Relaxed structures: Im-3m V(100) on Cmcm ZrSi2(021)

10 cells of V(100) on 3 of ZrSi2(021), with [01-1] along [1-12]; the film is strained by +3.1% and −0.2% in the plane and −1.3% along its normal. The learned potential PET-MAD placed the film on the substrate, for up to three pairs of terminations. DFT then relaxed up to 6 Å on each side of the interface, with the rest of the substrate held and the rest of the film rigid, and the same atoms of each slab alone.

The strained slab of Im-3m V(100) alone (V80), relaxed in r2SCAN+rVV10:
80
Lattice="-1.841 8.2624 0 -11.0461 0 0 0 0 23.04" pbc="T T F"
V -3.156 0.415 6.551
V -9.968 1.241 6.551
V -5.733 2.067 6.551
V -1.499 2.893 6.551
V -8.311 3.72 6.551
V -4.077 4.546 6.551
V -10.888 5.372 6.551
V -6.654 6.198 6.551
V -2.42 7.025 6.551
V -9.231 7.851 6.551
V -5.272 0.006 7.812
V -1.038 0.832 7.812
V -7.85 1.658 7.812
V -3.615 2.485 7.812
V -10.427 3.311 7.812
V -6.193 4.137 7.812
V -1.958 4.963 7.812
V -8.77 5.79 7.812
V -4.536 6.616 7.812
V -11.348 7.442 7.812
V -3.154 0.422 9.29
V -9.966 1.248 9.29
V -5.732 2.075 9.29
V -1.497 2.901 9.29
V -8.309 3.727 9.29
V -4.075 4.553 9.29
V -10.886 5.38 9.29
V -6.652 6.206 9.29
V -2.418 7.032 9.29
V -9.23 7.858 9.29
V -5.271 0.012 10.797
V -1.036 0.838 10.797
V -7.848 1.664 10.797
V -3.614 2.49 10.797
V -10.426 3.317 10.797
V -6.191 4.143 10.797
V -1.957 4.969 10.797
V -8.769 5.795 10.797
V -4.534 6.622 10.797
V -11.346 7.448 10.797
V -3.153 0.425 12.23
V -9.965 1.252 12.23
V -5.731 2.078 12.23
V -1.496 2.904 12.23
V -8.308 3.73 12.23
V -4.074 4.556 12.23
V -10.885 5.383 12.23
V -6.651 6.209 12.23
V -2.417 7.035 12.23
V -9.229 7.861 12.23
V -5.271 0.01 13.735
V -1.036 0.836 13.735
V -7.848 1.663 13.735
V -3.614 2.489 13.735
V -10.425 3.315 13.735
V -6.191 4.141 13.735
V -1.957 4.968 13.735
V -8.768 5.794 13.735
V -4.534 6.62 13.735
V -11.346 7.446 13.735
V -3.154 0.419 15.219
V -9.965 1.245 15.219
V -5.731 2.072 15.219
V -1.497 2.898 15.219
V -8.308 3.724 15.219
V -4.074 4.55 15.219
V -10.886 5.377 15.219
V -6.651 6.203 15.219
V -2.417 7.029 15.219
V -9.229 7.855 15.219
V -5.272 0.002 16.522
V -1.037 0.829 16.522
V -7.849 1.655 16.522
V -3.615 2.481 16.522
V -10.427 3.307 16.522
V -6.192 4.133 16.522
V -1.958 4.96 16.522
V -8.77 5.786 16.522
V -4.535 6.612 16.522
V -11.347 7.438 16.522
